Relaxed surfaces of Re2Li4O9 (P-3c1)

Miller indices refer to the conventional cell with roughly a = 5.0 Å, c = 14.1 Å. A slab's termination, or an adsorbate's site, needn't be the most stable one. Unless it was free, the lattice is the bulk crystal's, which may come from another functional.

A (0001) slab (8 Li, 18 O and 4 Re atoms), relaxed in r2SCAN:
30
Lattice="5.0854 0 0 -2.5427 4.4041 0 0 0 28.0805" pbc="T T F"
Li 0 2.936 7.94
O 1.574 0.043 8.359
O 4.261 1.341 8.359
O 1.793 3.019 8.359
Re 0 0 9.119
Li 2.543 1.468 9.979
O 0.696 1.225 10.593
O -1.829 3.189 10.593
O 1.133 4.394 10.593
Li 0 2.936 11.2
Re 0 0 12.061
O -0.726 1.4 12.837
O 1.693 3.075 12.837
O -0.967 4.333 12.837
Li 2.543 1.468 13.892
Li 0 2.936 14.188
O 3.51 0.071 15.243
O 0.849 1.329 15.243
O 3.269 3.004 15.243
Re 0 0 16.02
Li 2.543 1.468 16.881
O 1.409 0.01 17.487
O 4.372 1.215 17.487
O 1.847 3.179 17.487
Li 0 2.936 18.101
Re 0 0 18.962
O 0.749 1.385 19.721
O -1.718 3.063 19.721
O 0.969 4.361 19.721
Li 2.543 1.468 20.14

A (0001) slab (16 Li, 36 O and 8 Re atoms), relaxed in r2SCAN with the first 32 atoms held:
60
Lattice="5.0854 0 0 -2.5427 4.4041 0 0 0 41.8736" pbc="T T F"
Li 2.543 1.468 13.924
Li 0 2.936 14.157
O 3.509 0.06 15.241
O 0.84 1.335 15.241
O 3.279 3.009 15.241
Re 0 0 16.013
Li 2.543 1.468 17.002
O 1.404 0 17.489
O -0.702 1.216 17.489
O 1.841 3.188 17.489
Li 0 2.936 17.975
Re 0 0 18.964
O 0.736 1.395 19.736
O -1.703 3.069 19.736
O 0.967 4.344 19.736
Li 2.543 1.468 20.82
Li 0 2.936 21.053
O 1.576 0.06 22.138
O 4.245 1.335 22.138
O 1.807 3.009 22.138
Re 0 0 22.909
Li 2.543 1.468 23.898
O 3.681 0 24.385
O 0.702 1.216 24.385
O -1.841 3.188 24.385
Li 0 2.936 24.872
Re 0 0 25.861
O -0.736 1.395 26.633
O 1.703 3.069 26.633
O -0.967 4.344 26.633
Li 2.543 1.468 27.717
Li 0 2.936 27.95
Li 0 2.936 7.943
O 1.574 0.044 8.358
O 4.26 1.341 8.358
O 1.794 3.019 8.358
Re 0 0 9.117
Li 2.543 1.468 9.981
O 0.694 1.226 10.591
O -1.828 3.19 10.591
O 1.134 4.392 10.591
Li 0 2.936 11.196
Re 0 0 12.059
O -0.727 1.399 12.836
O 1.694 3.075 12.836
O -0.968 4.334 12.836
O 3.51 0.07 29.037
O 0.848 1.329 29.037
O 3.269 3.005 29.037
Re 0 0 29.815
Li 2.543 1.468 30.677
O 1.409 0.012 31.282
O 4.371 1.215 31.282
O 1.848 3.178 31.282
Li 0 2.936 31.892
Re 0 0 32.757
O 0.749 1.385 33.516
O -1.717 3.063 33.516
O 0.969 4.36 33.516
Li 2.543 1.468 33.931
